Relaxed point defects in SrCaSi (Pnma)

Each is one defect in a periodic cell, named by the atoms that it adds and removes. Nearby atoms may have rearranged, and its site needn't be the most stable one. Unless it was free, the lattice is the bulk crystal's, which may come from another functional.

Si in place of one Ca atom (Ca31Si33Sr32, charge +2), relaxed in r2SCAN+rVV10:
96
Lattice="8.0581 -9.8401 9.0621 -8.0581 -9.8401 9.0621 8.0581 -9.8401 -9.0621" pbc="T T T"
Sr 7.954 -11.002 -6.29
Si 10.212 -13.511 -5.495
Ca 5.265 -13.537 -5.196
Ca 5.272 -8.609 -5.203
Si 5.942 -11.06 -3.601
Sr 8.248 -13.496 -2.913
Sr 4.235 -8.611 -1.654
Sr 4.297 -13.511 -1.637
Si 1.88 -11.108 -0.974
Si 1.879 -6.109 -0.974
Si 9.984 -15.989 -0.925
Si 1.729 -16.325 -0.718
Ca 6.904 -15.993 -0.663
Ca 6.886 -11.052 -0.676
Si 1.026 -18.447 0.554
Ca 9.293 -18.45 0.688
Ca 1.19 -13.523 0.698
Ca 9.269 -13.501 0.669
Ca 1.217 -8.609 0.673
Ca 1.187 -3.695 0.697
Si 14.561 -18.449 0.917
Si 6.208 -13.53 0.935
Si 6.184 -8.608 0.945
Si 6.244 -18.449 0.971
Sr 3.812 -20.78 1.626
Sr 3.813 -16.116 1.626
Sr 3.864 -11.074 1.62
Sr 3.865 -6.144 1.62
Sr 11.923 -20.989 1.666
Sr 11.923 -15.909 1.666
Sr -0.106 -16.055 2.773
Sr 7.896 -20.918 2.869
Sr 7.897 -15.982 2.87
Sr 7.884 -11.055 2.917
Sr -0.177 -11.039 2.931
Sr -0.176 -6.179 2.931
Si 2.098 -18.447 3.237
Si 10.224 -23.4 3.612
Si 10.305 -18.449 3.556
Si 2.155 -13.546 3.567
Si 10.224 -13.497 3.613
Si 2.166 -8.608 3.597
Ca 5.197 -23.345 3.814
Ca 5.283 -18.449 3.84
Ca 5.199 -13.553 3.813
Ca 5.234 -8.608 3.848
Ca -2.795 -13.519 3.866
Ca -2.848 -8.609 3.918
Ca 2.822 -20.888 5.151
Ca 10.932 -20.929 5.202
Ca 2.824 -16.009 5.15
Ca 10.932 -15.969 5.203
Ca 2.851 -11.088 5.205
Ca 2.85 -6.129 5.205
Si 5.889 -20.883 5.472
Si -2.117 -15.997 5.46
Si 5.889 -16.016 5.472
Si -2.189 -11.077 5.529
Si 5.906 -11.087 5.478
Si -2.189 -6.141 5.529
Sr 8.141 -23.29 6.116
Sr 0.14 -18.449 6.12
Sr 8.26 -18.448 6.123
Sr 0.19 -13.561 6.148
Sr 8.143 -13.604 6.116
Sr 0.179 -8.609 6.184
Sr 4.202 -23.337 7.421
Sr 4.203 -13.562 7.417
Sr -3.762 -13.547 7.427
Sr 4.194 -8.608 7.417
Sr 4.256 -18.45 7.494
Sr -3.892 -8.609 7.553
Si 1.896 -20.88 8.073
Si 1.896 -16.017 8.071
Si 1.926 -11.07 8.136
Si -6.329 -10.734 8.341
Ca 6.83 -25.811 8.371
Ca 6.874 -20.897 8.41
Ca -1.174 -16.004 8.385
Ca 6.874 -16.002 8.41
Ca -1.155 -11.065 8.4
Ca 6.83 -11.087 8.371
Ca 1.191 -18.448 9.732
Ca 1.209 -13.558 9.73
Si 6.2 -23.367 10.008
Si -1.852 -13.528 9.999
Si 6.197 -13.532 10.007
Si 6.213 -18.449 10.062
Sr 3.858 -20.899 10.726
Sr 3.857 -15.998 10.725
Sr -0.175 -16.002 11.98
Si 2.143 -18.448 12.678
Ca 2.804 -20.871 14.321
Ca 2.802 -16.026 14.321
Si -2.153 -15.97 14.541
Sr 0.124 -18.448 15.287

One Ca vacancy (Ca31Si32Sr32, charge -2), relaxed in r2SCAN+rVV10:
95
Lattice="8.0581 -9.8401 9.0621 -8.0581 -9.8401 9.0621 8.0581 -9.8401 -9.0621" pbc="T T T"
Sr 7.974 -10.771 -6.339
Si 10.197 -13.514 -5.501
Ca 5.273 -13.456 -5.253
Ca 5.134 -8.611 -5.212
Si 5.902 -11.033 -3.599
Sr 8.199 -13.496 -2.944
Sr 4.181 -13.522 -1.635
Sr 4.2 -8.611 -1.635
Si 9.866 -15.993 -0.981
Si 1.871 -15.883 -1.046
Si 1.868 -11.045 -0.948
Si 1.868 -6.176 -0.948
Ca 6.794 -15.992 -0.703
Ca 6.852 -11.07 -0.675
Ca 9.231 -18.451 0.657
Ca 1.187 -13.527 0.664
Ca 9.222 -13.544 0.651
Ca 1.186 -8.611 0.68
Ca 1.186 -3.694 0.663
Si 6.146 -18.451 0.935
Si 14.047 -18.451 0.948
Si 6.169 -13.528 0.939
Si 6.187 -8.611 0.962
Sr 11.886 -20.898 1.587
Sr 3.69 -20.749 1.593
Sr 3.69 -16.153 1.594
Sr 11.886 -16.003 1.587
Sr 3.849 -11.065 1.637
Sr 3.849 -6.156 1.637
Sr -0.085 -16.289 2.724
Sr 7.853 -20.911 2.882
Sr 7.853 -15.992 2.882
Sr -0.184 -11.077 2.876
Sr 7.883 -11.071 2.925
Sr -0.184 -6.146 2.876
Si 10.222 -23.35 3.545
Si 10.222 -13.551 3.545
Si 10.135 -18.451 3.589
Si 2.139 -13.546 3.561
Si 2.16 -8.61 3.579
Si 2.223 -18.45 3.74
Ca 5.191 -23.338 3.816
Ca -2.786 -13.605 3.81
Ca 5.191 -13.564 3.816
Ca 5.231 -18.451 3.89
Ca -2.855 -8.611 3.867
Ca 5.25 -8.611 3.886
Ca 2.829 -20.929 5.23
Ca 10.869 -20.913 5.195
Ca 2.828 -15.972 5.229
Ca 10.868 -15.989 5.195
Ca 2.801 -11.087 5.192
Ca 2.8 -6.134 5.192
Si -2.147 -11.104 5.421
Si -2.147 -6.118 5.422
Si 5.905 -20.924 5.492
Si -2.156 -16.029 5.463
Si 5.905 -15.978 5.491
Si 5.87 -11.09 5.482
Sr 0.14 -13.564 6.118
Sr 0.139 -8.61 6.145
Sr 8.224 -23.396 6.162
Sr 0.167 -18.451 6.178
Sr 8.223 -18.451 6.181
Sr 8.223 -13.506 6.162
Sr 4.214 -23.401 7.415
Sr 4.168 -18.451 7.414
Sr -3.877 -13.54 7.427
Sr 4.213 -13.501 7.415
Sr 4.171 -8.61 7.403
Sr -4.052 -8.611 7.506
Si -6.188 -11.178 8.017
Si 1.856 -20.914 8.133
Si 1.855 -15.987 8.133
Si 1.808 -11.068 8.081
Ca 6.906 -25.892 8.396
Ca 6.856 -20.911 8.375
Ca -1.206 -15.991 8.387
Ca 6.856 -15.992 8.374
Ca -1.264 -11.069 8.358
Ca 6.905 -11.01 8.395
Ca 1.163 -13.517 9.713
Ca 1.198 -18.451 9.763
Si 6.189 -23.39 9.965
Si 6.173 -18.451 10.01
Si -1.889 -13.533 10.001
Si 6.188 -13.513 9.964
Sr 3.853 -20.947 10.693
Sr 3.853 -15.954 10.693
Sr -0.175 -15.991 11.987
Si 2.145 -18.451 12.675
Ca 2.86 -20.949 14.244
Ca 2.861 -15.952 14.244
Si -2.188 -15.973 14.543
Sr 0.281 -18.45 15.391

One Sr vacancy (Ca32Si32Sr31, charge -2), relaxed in r2SCAN+rVV10:
95
Lattice="8.0581 -9.8401 9.0621 -8.0581 -9.8401 9.0621 8.0581 -9.8401 -9.0621" pbc="T T T"
Sr 7.897 -11.001 -6.065
Si 10.21 -13.487 -5.421
Ca 5.22 -13.567 -5.21
Ca 5.353 -8.609 -5.033
Si 5.793 -11.19 -3.601
Sr 8.227 -13.583 -2.873
Sr 4.246 -13.497 -1.626
Sr 4.188 -8.61 -1.614
Si 1.867 -15.986 -0.964
Si 9.953 -16.01 -0.937
Si 1.859 -11.072 -0.914
Ca 7.052 -10.853 -0.913
Si 1.86 -6.145 -0.914
Ca 6.875 -15.993 -0.643
Ca 1.18 -18.449 0.643
Ca 9.285 -18.449 0.707
Ca 1.206 -13.552 0.71
Ca 9.273 -13.552 0.697
Ca 1.215 -8.609 0.702
Ca 1.207 -3.666 0.71
Si 6.222 -13.479 0.925
Si 6.237 -18.449 0.956
Si 14.237 -18.449 1.008
Si 6.208 -8.61 0.977
Sr 3.943 -11.073 1.585
Sr 3.943 -6.146 1.585
Sr 3.836 -20.879 1.657
Sr 11.951 -20.88 1.708
Sr 3.835 -16.018 1.657
Sr 11.953 -16.019 1.707
Sr 7.882 -11.056 2.823
Sr 7.897 -20.917 2.923
Sr 7.897 -15.982 2.923
Sr -0.141 -11.069 2.908
Sr -0.141 -6.15 2.909
Sr -0.162 -16.058 2.997
Si 2.26 -18.449 3.409
Si 10.202 -23.383 3.602
Si 10.248 -18.449 3.626
Si 2.151 -13.57 3.641
Si 10.203 -13.516 3.602
Si 2.17 -8.61 3.603
Ca 5.211 -23.343 3.861
Ca 5.238 -18.449 3.857
Ca 5.211 -13.555 3.862
Ca -2.838 -13.491 3.852
Ca -2.82 -8.609 3.863
Ca 5.219 -8.61 3.869
Ca 10.868 -20.931 5.232
Ca 10.869 -15.968 5.231
Ca 2.856 -11.075 5.21
Ca 2.856 -6.144 5.21
Ca 2.696 -20.756 5.277
Ca 2.695 -16.142 5.277
Si 5.888 -20.899 5.497
Si 5.888 -15.999 5.497
Si -2.264 -15.869 5.461
Si 5.914 -11.071 5.477
Si -2.141 -11.045 5.497
Si -2.142 -6.173 5.497
Sr 8.225 -23.398 6.173
Sr 8.225 -18.449 6.19
Sr 0.168 -13.476 6.188
Sr 8.225 -13.498 6.174
Sr 0.188 -8.608 6.193
Sr 4.2 -23.342 7.434
Sr -3.812 -13.561 7.436
Sr 4.201 -13.557 7.436
Sr -3.832 -8.609 7.448
Sr 4.247 -18.448 7.473
Sr 4.207 -8.609 7.453
Ca -1.005 -16.206 8.15
Si -6.19 -11.072 8.098
Si 1.894 -11.049 8.125
Si 2.009 -20.995 8.22
Si 2.009 -15.902 8.22
Ca 6.862 -25.83 8.415
Ca 6.865 -20.923 8.407
Ca 6.865 -15.975 8.408
Ca -1.184 -11.066 8.42
Ca 6.864 -11.069 8.416
Ca 1.255 -18.448 9.634
Ca 1.214 -13.506 9.76
Si 6.213 -23.378 10.03
Si 6.224 -18.449 10.034
Si -1.836 -13.581 9.987
Si 6.214 -13.521 10.031
Sr 3.87 -20.917 10.737
Sr 3.87 -15.981 10.737
Sr -0.175 -16.005 11.883
Si 2.171 -18.449 12.623
Ca 2.832 -20.905 14.281
Ca 2.832 -15.994 14.281
Si -2.144 -15.989 14.537
Sr 0.177 -18.45 15.188
